Pb2SbBr (P3m1)

This crystal was built from Pb2AsI (P3m1; itself a randomly generated crystal) by replacing As by Sb, then replacing I by Br.

VASP relaxed the cell in PBE, with PBE PAW potentials (Br, Sb, Pb_d), a 450 eV cutoff, Gaussian smearing of 0.02 eV. That geometry also served for the hybrid HSE06 (PySCF). A copy was also relaxed with the machine-learned potential PET-MAD-S 1.6 and r2SCAN (VASP).

Computing times, on virtual CPUs of a shared server
Method | k-points | One run
PBE (VASP) | 7×7×3 | not given
r2SCAN (VASP) | 7×7×3 | not given
HSE06 (PySCF) | 4×4×2 | 5.4 min on 1 CPU
PET-MAD-S 1.6 | n/a | under 1 s on 1 CPU
One run is the wall time to compute the 4-atom cell from scratch, at fixed geometry with those k-points, plus any analysis of its bands, orbitals and charges, which differs between methods.

A machine-learned potential finds that this structure, once disturbed, distorts and gains at least 14 meV per atom. Spin-orbit coupling is left out of the properties listed below, though the crystal holds Pb. The formation energy's elemental references include the Br2 molecule.

Property | Method and value
Band gap (eV) | PBE gives 0.41, HSE06 gives 0.60, r2SCAN gives 0.54
Formation energy (eV/atom) | PBE gives −0.361, PET-MAD-S 1.6 gives −0.437, r2SCAN gives −0.448
Volume per atom (Å³) | PBE gives 39.53, PET-MAD-S 1.6 gives 38.63, r2SCAN gives 38.49
Harmonic-mean electron mass (m_e) | r2SCAN gives 0.395
Harmonic-mean hole mass (m_e) | r2SCAN gives 0.81
Highest TO phonon at Γ (cm⁻¹) | PBE gives 116, PET-MAD-S 1.6 gives 126

In PBE the gap is indirect; the conduction edge is mainly Pb p and Sb s.

At 0 K, PBE finds almost no stiffness against one strain, though PBE in the program GPAW finds no imaginary vibration at the zone centre.

The crystal is trigonal (P3m1). Its primitive cell in extended XYZ format, in Å:
4
Lattice="4.6112 0 0 -2.3056 3.9935 0 0 0 8.5859" pbc="T T T"
Sb 0 0 3.856
Br 2.306 1.331 0.293
Pb 0 2.662 2.011
Pb 2.306 1.331 5.419